Relaxed crystal structures

InAsS3 (Cmc21), relaxed in r2SCAN+rVV10:
{"group": "Cmc2_1", "cell": {"a": 3.692, "b": 18.694, "c": 6.314}, "sites": [["In", "4a", 0, 0.1639, 0], ["As", "4a", 0, 0.3544, 0.0008], ["S", "4a", 0, 0.0803, 0.342], ["S", "4a", 0, 0.2504, 0.6501], ["S", "4a", 0, 0.4137, 0.3224]]}

InSbS3 (Cmc21), relaxed in r2SCAN+rVV10:
{"group": "Cmc2_1", "cell": {"a": 3.787, "b": 19.022, "c": 6.593}, "sites": [["In", "4a", 0, 0.1579, 0], ["Sb", "4a", 0, 0.3524, -0.0063], ["S", "4a", 0, 0.076, 0.3272], ["S", "4a", 0, 0.2563, 0.6436], ["S", "4a", 0, 0.4148, 0.3361]]}

InSbSe3 (Cmc21), relaxed in r2SCAN+rVV10:
{"group": "Cmc2_1", "cell": {"a": 3.955, "b": 19.85, "c": 6.83}, "sites": [["In", "4a", 0, 0.1587, 0], ["Sb", "4a", 0, 0.3514, -0.0045], ["Se", "4a", 0, 0.075, 0.3281], ["Se", "4a", 0, 0.2542, 0.65], ["Se", "4a", 0, 0.4167, 0.3395]]}

InAsSe3 (Cmc21), relaxed in r2SCAN+rVV10:
{"group": "Cmc2_1", "cell": {"a": 3.856, "b": 19.445, "c": 6.603}, "sites": [["In", "4a", 0, 0.1621, 0], ["As", "4a", 0, 0.352, 0.0002], ["Se", "4a", 0, 0.0793, 0.3425], ["Se", "4a", 0, 0.2502, 0.6533], ["Se", "4a", 0, 0.4162, 0.3234]]}

BiInS3 (Cmc21), relaxed in r2SCAN+rVV10:
{"group": "Cmc2_1", "cell": {"a": 3.811, "b": 19.229, "c": 6.856}, "sites": [["In", "4a", 0, 0.1452, 0], ["Bi", "4a", 0, 0.3455, -0.0162], ["S", "4a", 0, 0.0766, 0.3214], ["S", "4a", 0, 0.265, 0.6182], ["S", "4a", 0, 0.4166, 0.3225]]}

BiIn2AsS6 (P21), relaxed in r2SCAN+rVV10:
{"group": "P2_1", "cell": {"a": 7.602, "b": 6.485, "c": 9.627, "beta": 101.14}, "sites": [["In", "2a", 0.8372, -0.0089, 0.8326], ["In", "2a", 0.3235, 0, 0.8148], ["As", "2a", 0.9281, -0.0131, 0.2177], ["Bi", "2a", 0.4257, 0.9966, 0.2058], ["S", "2a", 0.8197, 0.3207, 0.6592], ["S", "2a", 0.2592, 0.3287, 0.6504], ["S", "2a", 0.8708, 0.6444, 0.0048], ["S", "2a", 0.3813, 0.6548, 0.0074], ["S", "2a", 0.9591, 0.3104, 0.3232], ["S", "2a", 0.4533, 0.3665, 0.3308]]}

BiIn2AsS6 (Cm), relaxed in r2SCAN+rVV10:
{"group": "Cm", "cell": {"a": 18.708, "b": 3.754, "c": 13.212, "beta": 95.99}, "sites": [["In", "2a", 0.907, 0, 0.9845], ["In", "2a", 0.8951, 0, 0.4681], ["In", "2a", 0.5797, 0, 0.2489], ["In", "2a", 0.5933, 0, 0.7789], ["As", "2a", 0.1011, 0, 0.0166], ["As", "2a", 0.3891, 0, 0.2262], ["Bi", "2a", 0.095, 0, 0.5048], ["Bi", "2a", 0.388, 0, 0.7212], ["S", "2a", 0.8268, 0, 0.142], ["S", "2a", 0.812, 0, 0.6143], ["S", "2a", -0.0034, 0, 0.3177], ["S", "2a", -0.0009, 0, 0.8221], ["S", "2a", 0.1581, 0, 0.1777], ["S", "2a", 0.1605, 0, 0.6995], ["S", "2a", 0.6683, 0, 0.9552], ["S", "2a", 0.668, 0, 0.4182], ["S", "2a", 0.4953, 0, 0.0696], ["S", "2a", 0.4801, 0, 0.558], ["S", "2a", 0.3245, 0, 0.365], ["S", "2a", 0.3295, 0, 0.9001]]}
